Relaxed structures: amorphous Si58Y28B14 oxynitride with 48% N

A learned potential made each cell by melting and quenching, and DFT then relaxed it at 0 K.

A cell of the glass, with its volume free (B6N30O32Si25Y12), relaxed in r2SCAN+rVV10:
105
Lattice="10.9266 0 0 0 10.9266 0 0 0 10.9266" pbc="T T T"
N 2.12 2.718 0.051
B 3.682 2.896 0.092
Si 1.963 4.384 0.173
O 10.899 7.588 0.194
O 7.071 2.476 0.302
O 9.559 3.367 0.291
N 3.664 4.483 0.339
Si 8.641 2.065 0.361
N 2.847 7.302 0.52
Y 10.148 9.966 0.582
O 8.43 6.436 0.748
N 0.814 0.667 0.811
O 5.602 6.607 0.873
Si 1.183 6.983 1.035
N 4.41 2.036 1.091
N 6.668 9.38 1.068
N 0.92 5.264 1.213
Si 4.699 5.253 1.394
Si 5.936 2.614 1.47
O 8.761 1.026 1.682
O 5.915 4.241 1.803
Si 6.062 7.96 1.783
Y 4.634 0.015 2.121
Si 3.222 7.462 2.199
Si 8.633 6.709 2.345
Si 1.063 0.503 2.45
N 4.545 8.542 2.489
N 1.572 7.681 2.603
N 3.898 5.952 2.726
O 7.157 7.324 2.836
O 9.783 7.792 2.768
N 0.099 10.085 2.779
N 6.359 1.751 2.886
O 2.613 0.29 3.048
Si 7.973 1.228 3.132
O 9.021 5.315 3.117
Y 0.312 4.347 3.246
O 0.525 1.905 3.279
Si 0.259 8.533 3.376
B 4.931 8.777 3.942
O 7.836 10.754 4.033
N 8.894 2.268 4.082
O 2.464 3.923 4.319
Si 4.585 5.875 4.267
N 5.135 10.131 4.274
Y 4.221 2.55 4.434
Y 7.67 4.149 4.404
Si 10.424 1.784 4.595
N 5.501 4.534 4.656
N 4.959 7.579 4.752
N 0.66 5.735 4.951
Si 6.504 10.712 5.037
N 0.401 8.546 5.078
O 10.761 0.405 5.325
O 10.865 3.138 5.447
Y 2.042 10.424 5.372
Si 2.093 5.022 5.475
N 3.469 6.047 5.628
O 6.16 1.297 5.669
O 2.999 1.421 5.722
B 3.816 7.482 5.658
Si 0.132 7.048 5.912
Y 9.349 9.572 5.929
O 7.089 9.765 6.209
N 9.432 7.177 6.412
N 3.315 8.563 6.417
O 7.757 4.946 6.452
Y 5.519 5.215 6.919
Si 0.247 3.538 7.021
N 1.868 4.263 7.088
Si 5.777 1.505 7.3
Si 8.917 5.81 7.253
N 4.993 2.998 7.404
N 1.117 6.927 7.393
O 10.134 4.668 7.528
Y 5.474 9.056 7.546
O 1.62 10.654 7.484
N 9.37 0.203 7.623
O 4.775 0.305 7.723
B 10.349 1.118 7.725
Si 2.464 7.906 7.726
O 6.227 7.036 7.76
Y 2.808 1.792 7.857
N 0.284 2.124 7.909
O 7.129 1.527 8.205
Si 1.897 5.608 8.225
N 3.309 6.553 8.618
Si 8.134 0.365 8.776
B 5.025 3.412 8.822
O 8.59 6.018 8.861
N 2.535 8.888 9.118
N 7.226 9.915 9.145
Si 1.503 10.219 9.052
O 5.733 4.535 9.156
O 4.188 2.676 9.615
O 1.283 5.004 9.632
O 0.047 9.928 9.583
O 2.198 0.633 9.768
Y 6.66 6.386 9.752
Si 3.5 7.744 9.944
N 5.083 8.404 9.871
O 8.892 0.922 10.143
Si 6.301 9.409 10.384
Y 9.985 5.404 10.479
B 1.631 1.378 10.858

A cell of the glass, with its volume free (B6N28O31Si23Y12), relaxed in r2SCAN+rVV10:
100
Lattice="10.7787 0 0 0 10.7787 0 0 0 10.7787" pbc="T T T"
N 2.117 2.552 0.094
Si 0.833 5.929 0.078
N 8.707 0.756 0.211
O 4.804 7.321 0.324
B 9.595 7.745 0.354
O 5.728 1.711 0.55
Y 6.7 3.736 0.629
B 5.777 8.125 0.924
N 10.599 2.626 0.985
O 8.063 5.278 0.965
Si 3.288 7.399 1.053
N 5.658 9.53 1.121
Si 1.464 9.889 1.253
O 6.918 7.562 1.37
Si 9.283 1.711 1.511
N 2.925 9.031 1.516
Si 1.396 2.201 1.588
O 0.837 5.481 1.592
N 9.425 7.448 1.783
Si 8.027 6.489 1.932
O 8.174 2.777 2.041
Y 7.915 9.771 1.958
Si 4.235 10.027 2.03
N 1.315 0.56 2.178
Si 5.4 1.633 2.221
N 3.919 0.869 2.333
O 0.258 9.222 2.329
O 3.462 6.584 2.467
N 5.476 3.225 2.813
N 9.442 0.719 2.968
O 1.74 2.986 2.969
N 6.539 0.604 3.109
Si 10.393 7.821 3.11
Si 0.111 10.723 3.258
Y 1.991 5.182 3.369
O 7.842 6.401 3.523
O 4.428 9.57 3.694
O 0.826 7.069 3.858
N 6.756 8.766 4.01
Y 7.861 2.304 4.07
Y 2.691 1.232 4.207
Si 5.952 10.205 4.199
Si 5.062 3.673 4.419
N 9.467 8.386 4.408
Y 4.531 7.323 4.61
Si 7.912 7.723 4.572
O 0.844 10.33 4.629
N 5.458 5.334 4.675
N 3.445 3.345 5.039
O 8.084 4.51 5.243
O 6.094 2.749 5.365
O 5.87 0.07 5.695
Si 6.75 5.414 5.714
N 2.669 5.92 5.67
Y 0.355 8.253 5.924
N 7.424 6.975 6.044
N 3.252 0.163 6.202
Si 2.716 4.254 6.24
B 8.968 4.321 6.326
O 0.844 1.48 6.482
N 9.252 2.93 6.492
Si 4.786 0.095 6.949
B 2.881 6.739 6.856
N 4.065 7.548 6.943
N 1.074 3.981 6.963
Si 1.816 0.295 7.063
Si 10.751 2.649 7.25
O 6.358 4.761 7.193
O 9.248 5.398 7.17
Y 6.964 2.624 7.397
O 0.801 9.815 7.362
Si 8.398 6.838 7.491
O 9.532 8.029 7.52
O 3.244 4.365 7.927
B 4.106 8.632 7.928
O 5.224 1.394 7.981
N 1.931 6.648 8.036
N 5.14 9.608 8.016
Si 1.593 4.951 8.276
O 8.231 0.556 8.432
O 2.305 0.71 8.575
Y 5.408 5.989 8.735
O 7.41 6.787 8.758
N 3.043 8.685 8.948
N 10.442 2.182 8.963
Y 9.977 9.782 9.019
B 2.352 7.447 9.208
Si 8.812 1.658 9.537
O 7.755 2.904 9.49
Si 2.598 10.223 9.638
Y 3.932 2.423 9.713
N 0.786 4.639 9.716
Y 6.039 10.669 9.816
O 5.171 4.262 9.936
O 3.89 0.16 10.315
Si 0.564 2.975 10.25
O 10.439 7.002 10.366
N 1.092 9.962 10.422
N 2.263 6.868 10.553
O 8.884 8.789 10.647

A cell of the glass, with its volume free (B5N28O30Si24Y11), relaxed in r2SCAN+rVV10:
98
Lattice="10.7361 0 0 0 10.7361 0 0 0 10.7361" pbc="T T T"
O 7.35 0.817 0.179
O 10.365 6.993 0.363
Y 8.351 2.865 0.452
O 6.405 8.12 0.691
N 4.793 0.063 0.793
O 1.097 1.707 0.766
O 10.165 4.365 0.824
O 10.052 9.634 0.817
O 8.015 5.786 0.889
Si 6.545 6.514 0.884
Y 1.704 4.1 0.979
N 3.228 6.187 1.009
Si 9.645 5.858 1.206
Si 6.202 0.945 1.313
N 6.215 2.63 1.653
Y 0.331 0.106 2.109
O 9.309 1.659 2.138
Y 5.017 9.009 2.348
Si 4.065 5.909 2.423
N 5.798 6.255 2.434
O 1.647 9.175 2.696
N 6.504 10.652 2.684
N 3.957 4.152 2.816
N 10.056 6.056 2.868
Si 5.435 3.207 3.012
O 8.013 7.838 3.048
N 1.208 4.09 3.28
B 7.035 0.717 3.586
N 3.449 6.975 3.607
Si 9.148 1.955 3.717
Si 6.734 6.919 3.725
Si 10.506 4.748 3.899
Si 9.148 6.992 3.907
Si 2.454 8.46 3.856
N 9.15 3.615 4.037
Si 2.72 3.847 3.958
O 4.946 1.945 4.069
O 10.426 1.032 4.315
N 5.973 8.197 4.418
N 3.66 9.532 4.431
N 7.794 1.27 4.507
N 6.27 3.772 4.456
N 7.87 6.006 4.625
O 9.843 8.287 4.675
O 2.561 2.444 4.778
Si 7.823 4.322 4.93
B 5.55 2.697 5.138
N 1.728 7.608 5.208
Y 7.763 9.496 5.228
O 2.965 4.926 5.271
Si 3.093 6.561 5.272
N 10.56 5.308 5.505
Si 4.812 8.751 5.467
Y 3.483 0.666 5.714
Si 0.378 8.468 5.761
Si 10.53 0.499 5.939
N 0.947 10.044 5.923
Y 1.159 3.539 6.166
N 5.522 10.134 6.182
O 5.206 2.386 6.387
N 4.166 7.385 6.432
O 9.09 0.01 6.5
O 7.957 3.87 6.535
O 10.646 1.911 6.768
O 7.971 8.221 6.817
Si 10.557 5.895 7.102
N 10.656 7.656 7.199
B 6.035 10.716 7.278
O 2.801 3.089 7.579
Y 8.523 1.818 7.769
N 1.237 5.259 7.81
N 5.971 5.433 7.762
O 3.045 10.4 7.774
Si 7.573 4.894 7.879
N 8.974 5.914 7.936
Si 5.17 6.925 7.883
Si 9.011 7.693 7.913
Y 2.148 8.286 8.079
N 6.644 0.646 8.23
Y 5.01 3.128 8.455
O 5.879 8.235 8.472
B 2.671 0.569 8.728
Si 2.149 4.14 8.673
O 1.323 0.736 8.976
O 7.513 3.593 8.978
O 3.825 6.856 8.992
N 9.002 8.551 9.347
N 3.677 1.299 9.485
O 1.038 3.323 9.598
O 9.71 1.772 9.704
N 3.396 4.353 9.78
O 1.069 8.654 9.765
Y 7.054 9.536 9.758
Si 0.577 1.79 9.954
Si 3.996 5.83 10.303
Si 10.323 8.508 10.424
B 4.185 0.66 10.508
O 5.633 5.699 10.557

A cell of the glass, with its volume free (B6N30O32Si25Y12), relaxed in r2SCAN+rVV10:
105
Lattice="10.9508 0 0 0 10.9508 0 0 0 10.9508" pbc="T T T"
O 5.41 7.029 0.044
Y 3.02 7.16 0.002
Si 9.782 2.282 0.105
N 9.44 6.26 0.339
N 5.764 0.912 0.352
Si 0.216 6.162 0.461
N 8.291 1.761 0.694
Si 4.915 2.305 0.752
N 3.371 5.02 0.929
Si 2.892 0.535 1.002
N 6.184 3.496 1.113
O 7.333 9.793 1.19
O 1.011 7.354 1.269
O 0.456 4.758 1.398
N 10.836 2.238 1.481
N 3.993 10.249 1.616
N 3.522 2.033 1.686
B 0.096 0.769 1.806
N 1.462 0.248 1.9
Si 7.658 2.776 1.921
Y 5.422 5.724 1.903
Si 8.856 6.749 1.888
N 10.043 10.727 1.956
O 8.812 3.961 2.148
O 9.344 8.322 2.063
Si 8.651 9.825 2.111
O 3.791 7.427 2.225
Si 10.409 3.695 2.252
O 7.35 6.523 2.279
Y 0.596 9.09 2.475
Y 6.105 0.079 2.717
Y 2.38 4.062 2.674
Si 3.844 8.991 2.698
O 9.94 6.151 2.981
N 7.44 1.95 3.352
O 7.892 9.916 3.565
O 2.506 9.18 3.653
O 0.066 3.68 3.78
O 4.296 4.933 3.791
N 5.175 8.992 3.768
Y 2.828 0.719 3.932
O 1.518 5.986 3.95
Si 10.904 6.327 4.255
O 4.943 0.993 4.531
Y 3.345 6.993 4.726
O 10.878 7.951 4.667
N 2.833 2.923 4.84
Si 8.233 1.808 4.863
O 9.368 0.507 4.997
B 5.158 9.226 5.083
Si 4.072 4.017 5.194
B 5.73 1.829 5.295
Si 10.451 3.832 5.41
N 1.236 0.971 5.49
N 10.159 5.53 5.544
Y 8.611 9.286 5.477
O 5.405 3.152 5.599
N 9.017 3.046 5.669
O 6.935 1.316 5.801
Si 10.717 0.398 6.017
O 2.233 8.061 6.131
Si 1.863 2.395 6.185
O 3.55 5.205 6.216
Si 0.67 8.348 6.215
N 5.102 9.245 6.367
N 10.708 9.714 6.468
N 0.714 3.576 6.613
O 8.54 7.318 6.851
Si 9.739 6.182 7.069
O 10.172 1.108 7.359
N 0.246 7.119 7.393
N 7.908 9.657 7.509
B 4.694 9.972 7.493
O 2.836 2.14 7.613
Y 1.82 5.265 7.816
O 3.37 10.219 7.808
Y 9.146 2.881 8.059
Si 8.142 8.156 8.275
N 9.314 5.23 8.363
B 7.093 10.429 8.388
O 5.657 10.48 8.391
Y 9.987 10.508 8.848
Si 0.308 7.779 9.029
O 9.622 8.23 9.138
Si 3.009 2.121 9.239
N 7.171 2.615 9.315
O 3.479 5.598 9.261
N 6.941 7.754 9.324
N 1.098 9.271 9.271
Si 2.637 10.004 9.271
N 7.73 10.865 9.567
O 2.096 3.446 9.716
O 10.298 1.486 9.788
N 0.889 6.386 9.86
Si 8.814 5.249 10
O 3.688 9.026 10.044
N 2.754 0.647 10.122
N 4.514 3.113 10.082
N 7.025 5.319 10.117
B 6.443 6.699 10.096
Si 6.329 3.748 10.186
Si 7.202 1.269 10.409
O 9.533 3.794 10.403
Si 3.346 4.399 10.354
Y 5.822 9.488 10.595

A cell of the glass, with its volume free (B6N28O31Si23Y12), relaxed in r2SCAN+rVV10:
100
Lattice="10.7633 0 0 0 10.7633 0 0 0 10.7633" pbc="T T T"
N 6.507 1.363 0.018
N 4.599 5.804 0.249
Y 8.61 7.476 0.191
O 0.147 8.053 0.397
Y 6.27 3.878 0.725
N 8.975 0.07 0.838
Si 5.031 1.041 0.775
N 8.641 2.941 0.912
B 10.115 3.018 0.882
Si 7.914 1.389 0.981
Y 2.114 2.579 0.957
Si 1.278 9.202 1.043
B 10.218 0.099 1.291
O 2.166 4.953 1.269
O 4.552 2.461 1.39
Si 5.914 8.805 1.451
B 5.12 6.328 1.574
N 0.758 10.743 1.595
O 5.329 10.377 1.718
O 8.718 6.112 1.793
N 4.714 7.695 1.83
N 0.12 3.153 2.086
N 2.232 8.61 2.22
N 7.325 8.321 2.272
N 6.087 5.658 2.432
O 7.325 1.483 2.568
Si 7.541 6.648 2.77
Si 3.427 7.714 2.974
O 2.578 2.017 3.109
Y 1.288 4.728 3.273
Y 9.143 2.64 3.371
Y 7.379 10.374 3.635
Y 2.422 10.526 3.601
N 3.105 6.196 3.735
O 9.542 0.449 3.794
O 0.11 6.43 3.867
N 3.727 8.706 4.374
O 4.634 3.211 4.479
Y 4.968 5.26 4.528
N 8.086 6.439 4.467
Si 3.239 2.416 4.563
O 8.946 8.936 4.567
O 0.804 9.453 4.56
Si 10.125 10.087 4.828
Si 9.716 5.861 4.868
O 6.431 8.522 4.877
N 9.954 4.209 4.973
O 2.137 3.6 5.118
Y 1.614 7.508 5.222
Si 7.899 7.919 5.328
N 3.12 1.006 5.481
Si 4.882 8.365 5.528
O 8.829 2.302 5.793
N 7.215 0.209 5.926
B 9.947 3.158 5.993
O 10.195 6.789 6.199
O 5.076 6.87 6.186
N 10.06 10.643 6.37
Si 8.668 0.811 6.558
Si 1.677 3.614 6.738
O 4.848 9.468 6.674
O 8.173 7.993 6.915
N 0.17 2.81 6.98
Si 6.002 10.562 7.026
Si 3.54 1.267 7.104
O 2.502 7.632 7.148
N 1.366 5.135 7.372
O 6.546 5.457 7.445
N 3.02 2.847 7.546
N 5.136 1.117 7.6
B 5.298 6.247 7.602
Si 9.568 7.415 7.629
N 4.043 5.407 7.859
Si 2.515 6.23 7.935
O 2.546 0.301 8.184
O 8.771 1.043 8.191
Y 0.068 0.118 8.34
O 6.698 9.791 8.343
N 10.626 8.48 8.425
O 8.229 3.825 8.604
Si 3.916 3.87 8.585
Y 6.85 2.057 8.676
Si 7.638 5.351 8.678
Y 10.446 4.226 8.778
N 9.109 6.256 8.767
N 5.452 7.165 8.81
Si 5.765 8.757 9.17
O 5.293 3.447 9.311
O 4.382 9.49 9.493
N 2 6.607 9.631
Si 0.972 8.02 9.629
Si 3.093 10.375 9.58
O 2.854 4.064 9.88
B 5.627 6.252 9.986
N 1.762 9.498 10.125
N 6.922 5.704 10.204
O 0.129 2.833 10.438
O 3.546 0.741 10.72
Si 2.876 5.53 10.708
O 6.509 8.69 10.661

A cell of the glass, with its volume free (B6N29O32Si25Y11), relaxed in r2SCAN+rVV10:
103
Lattice="10.8056 0 0 0 10.8056 0 0 0 10.8056" pbc="T T T"
O 9.959 7.297 0.145
N 8.678 9.961 0.127
O 1.752 1.573 0.338
N 5.921 8.789 0.661
N 0.389 4.874 0.771
O 1.892 9.169 0.755
N 5.08 0.666 0.93
O 8.085 3.931 0.906
N 6.591 6.108 0.86
Y 10.532 2.468 1.005
N 3.808 7.094 1.099
Si 10.426 6.329 1.297
Y 6.677 2.273 1.4
O 4.737 3.624 1.442
Si 5.529 7.3 1.502
O 8.843 1.288 1.749
Si 8.681 10.467 1.75
Si 5.564 10.069 1.755
Y 2.563 0.102 1.944
Si 7.678 5.22 1.862
B 1.191 4.448 1.984
N 2.604 4.813 2.052
O 9.072 6.011 2.207
N 0.876 7.099 2.235
Si 2.57 6.519 2.268
O 9.837 9.527 2.448
B 3.711 3.731 2.488
N 7.1 10.441 2.625
N 4.301 9.572 2.748
O 3 2.408 2.809
O 0.732 1.142 2.859
N 0.483 3.655 2.882
Si 0.174 8.503 3.006
N 5.762 7.345 3.239
Si 1.458 2.439 3.497
N 7.026 4.79 3.458
O 6.492 2.12 3.64
O 1.434 9.331 3.626
N 3.208 6.948 3.8
Si 4.364 8.262 3.773
N 4.329 4.077 3.877
Si 6.806 0.508 4.055
Si 5.986 3.672 4.258
O 10.273 7.817 4.3
O 2.622 0.318 4.42
Si 6.52 6.266 4.356
Si 3.73 5.528 4.71
O 5.431 0.163 4.848
B 1.811 10.117 4.762
O 1.826 2.698 5.138
O 7.952 0.463 5.224
N 7.68 6.89 5.304
Y 3.908 1.725 5.359
O 4.202 8.663 5.367
Si 9.192 7.494 5.516
N 5.232 5.737 5.607
N 2.353 5.394 5.673
Y 1.313 7.375 5.793
N 6.21 3.213 5.915
Y 8.618 2.716 6.017
O 1.47 9.688 5.994
Si 5.004 9.886 6.108
O 9.069 9.015 6.178
Si 2.096 3.902 6.288
N 10.175 6.495 6.414
Si 7.866 10.035 6.491
N 6.42 9.28 6.651
O 3.67 3.47 6.805
O 3.942 0.02 6.899
Si 5.218 4.288 6.862
N 10.084 1.521 7.176
O 0.891 3.671 7.298
Y 6.525 6.928 7.335
O 9.011 4.174 7.482
O 8.26 0.12 7.778
Si 9.681 5.75 7.827
B 9.622 0.421 7.953
O 1.419 7.921 7.953
Si 0.23 2.461 8.192
Y 2.029 10.076 8.165
N 5.629 4.842 8.381
O 1.63 1.595 8.545
N 8.298 6.307 8.667
N 0.323 5.77 8.788
B 1.248 6.891 8.826
N 10.383 10.47 8.945
O 6.072 7.912 9.133
Y 7.644 4.198 9.336
O 5.803 10.56 9.308
O 3.932 1.69 9.497
O 10.32 2.903 9.581
N 3.602 9.027 9.594
N 2.42 3.927 9.845
Si 5.249 9.106 9.817
Si 2.453 2.257 9.853
O 6.451 2.266 10.01
N 2.126 6.666 10.001
B 9.59 10.198 9.991
Si 5.304 1.078 10.088
Si 1.239 5.11 10.08
Y 7.96 7.721 10.397
Y 4.257 5.026 10.515
Si 2.801 8.09 10.76
